Relaxed structures: R-3c InF3(10-14) on R-3c InBO3(10-14)

1 cell of InF3(10-14) on 1 of InBO3(10-14), with [1-210] along [1-210]; the film is strained by −1.0% and −4.8% in the plane and +3.2% along its normal. The learned potential PET-MAD placed the film on the substrate, for up to three pairs of terminations. DFT then relaxed up to 6 Å on each side of the interface, with the rest of the substrate held and the rest of the film rigid, and the same atoms of each slab alone.

The interface (14 B, 42 F, 28 In and 42 O atoms), relaxed in r2SCAN+rVV10:
126
Lattice="4.8395 0 0 0 7.5975 0 0 0 53.76" pbc="T T F"
O 3.188 1.444 7.084
O 1.648 5.245 7.084
B 2.482 2.333 7.805
O 1.082 2.351 7.779
B 2.356 6.133 7.805
O 3.754 6.149 7.778
In 4.783 0.481 7.97
In 0.053 4.28 7.969
O 3.124 3.273 8.641
O 1.713 7.07 8.645
O 4.143 0.775 9.986
O 0.694 4.572 9.986
O 1.375 1.676 10.716
In 2.441 3.561 10.718
O 3.464 5.474 10.717
In 2.396 7.36 10.718
B 0.001 1.67 10.759
B 4.838 5.469 10.758
O 4.157 2.56 11.548
O 0.68 6.361 11.546
O 3.109 0.087 12.761
O 1.731 3.886 12.761
O 1.042 0.965 13.57
B 2.42 0.965 13.57
In 0 2.864 13.57
B 2.42 4.764 13.57
O 3.798 4.764 13.57
In 0 6.663 13.57
O 3.109 1.843 14.378
O 1.731 5.641 14.378
O 0.689 3.17 15.601
O 4.151 6.969 15.601
B 0 0.249 16.409
O 1.378 0.249 16.409
In 2.42 2.148 16.409
B 0 4.048 16.409
O 3.462 4.048 16.409
In 2.42 5.947 16.409
O 4.151 1.127 17.218
O 0.689 4.925 17.218
O 1.731 2.454 18.44
O 3.109 6.253 18.44
In 0 1.432 19.249
B 2.42 3.332 19.249
O 3.798 3.332 19.249
In 0 5.231 19.249
O 1.042 7.13 19.249
B 2.42 7.13 19.249
O 3.109 0.41 20.057
O 1.731 4.209 20.057
O 0.687 1.737 21.276
O 4.154 5.536 21.276
In 2.417 0.723 22.086
B 0.001 2.618 22.08
O 3.464 2.62 22.088
In 2.423 4.522 22.086
B 0 6.417 22.081
O 1.376 6.419 22.088
O 0.694 3.496 22.883
O 4.146 7.295 22.883
O 1.722 1.029 24.118
O 3.119 4.828 24.118
B 2.414 1.9 24.933
O 3.788 1.894 24.932
In 0.011 3.798 24.905
O 1.052 5.693 24.932
B 2.427 5.699 24.933
In 4.83 7.596 24.906
O 1.715 2.777 25.739
O 3.126 6.576 25.739
F 0.742 0.209 26.851
F 4.099 4.007 26.851
F 3.239 1.223 27.743
In 2.425 3.125 27.732
F 1.603 5.022 27.743
In 2.416 6.923 27.733
F 0.798 2.378 28.768
F 4.043 6.178 28.769
F 3.203 3.459 29.635
F 1.638 7.259 29.635
F 4.032 0.817 30.66
In 0.002 2.716 30.657
F 0.81 4.615 30.659
In 0 6.515 30.658
F 1.631 1.946 31.68
F 3.208 5.747 31.678
F 4.056 3.047 32.556
F 0.782 6.838 32.56
F 3.235 0.386 33.571
In 2.421 2.286 33.573
F 1.607 4.185 33.574
In 2.422 6.084 33.572
F 0.781 1.527 34.585
F 4.058 5.322 34.587
F 3.202 2.576 35.485
F 1.636 6.382 35.482
In 0.002 1.821 36.498
F 0.815 3.721 36.496
In 0.001 5.621 36.498
F 4.027 7.52 36.499
F 1.638 1.06 37.512
F 3.201 4.862 37.511
F 4.056 2.12 38.407
F 0.782 5.911 38.411
In 2.421 1.358 39.424
F 1.607 3.257 39.425
In 2.422 5.156 39.423
F 3.235 7.056 39.422
F 0.781 0.6 40.436
F 4.058 4.395 40.438
F 3.183 1.691 41.333
F 1.652 5.494 41.33
In 4.796 0.909 42.332
F 0.81 2.79 42.337
In 0.045 4.709 42.335
F 4.028 6.589 42.338
F 1.581 0.101 43.308
F 3.253 3.909 43.309
F 3.988 1.185 44.264
F 0.848 4.983 44.268
In 2.31 0.45 45.227
F 1.574 2.389 45.173
In 2.527 4.248 45.229
F 3.259 6.188 45.184
F 3.665 3.577 46.648
F 1.15 7.392 46.636

The strained slab of R-3c InF3(10-14) alone (42 F and 14 In atoms), relaxed in r2SCAN+rVV10:
56
Lattice="4.8395 0 0 0 7.5975 0 0 0 33.6" pbc="T T F"
F 1.117 0.096 6.742
F 3.746 3.837 6.715
F 3.267 1.262 8.15
In 2.532 3.2 8.084
F 1.606 5.065 8.11
In 2.323 7.008 8.095
F 0.851 2.464 9.037
F 4.008 6.259 9.035
F 3.256 3.537 10.002
F 1.6 7.324 10.015
F 4.038 0.842 10.978
In 0.044 2.724 10.967
F 0.813 4.641 10.973
In 4.801 6.521 10.97
F 1.653 1.948 11.983
F 3.191 5.744 11.983
F 4.058 3.048 12.867
F 0.784 6.839 12.87
F 3.237 0.387 13.881
In 2.423 2.287 13.883
F 1.61 4.186 13.884
In 2.425 6.085 13.883
F 0.784 1.528 14.895
F 4.06 5.323 14.897
F 3.204 2.576 15.796
F 1.638 6.383 15.792
In 0.005 1.822 16.808
F 0.817 3.722 16.807
In 0.004 5.622 16.809
F 4.029 7.521 16.81
F 1.641 1.06 17.823
F 3.203 4.863 17.821
F 4.058 2.121 18.718
F 0.784 5.912 18.721
In 2.423 1.359 19.734
F 1.61 3.258 19.735
In 2.425 5.157 19.734
F 3.237 7.057 19.733
F 0.784 0.601 20.747
F 4.06 4.396 20.748
F 3.185 1.692 21.644
F 1.655 5.495 21.64
In 4.798 0.91 22.643
F 0.813 2.79 22.647
In 0.047 4.71 22.645
F 4.03 6.59 22.649
F 1.583 0.102 23.619
F 3.255 3.91 23.62
F 3.99 1.185 24.575
F 0.851 4.984 24.579
In 2.313 0.451 25.537
F 1.576 2.39 25.484
In 2.529 4.249 25.539
F 3.261 6.189 25.494
F 1.152 7.393 26.947
F 3.667 3.577 26.959
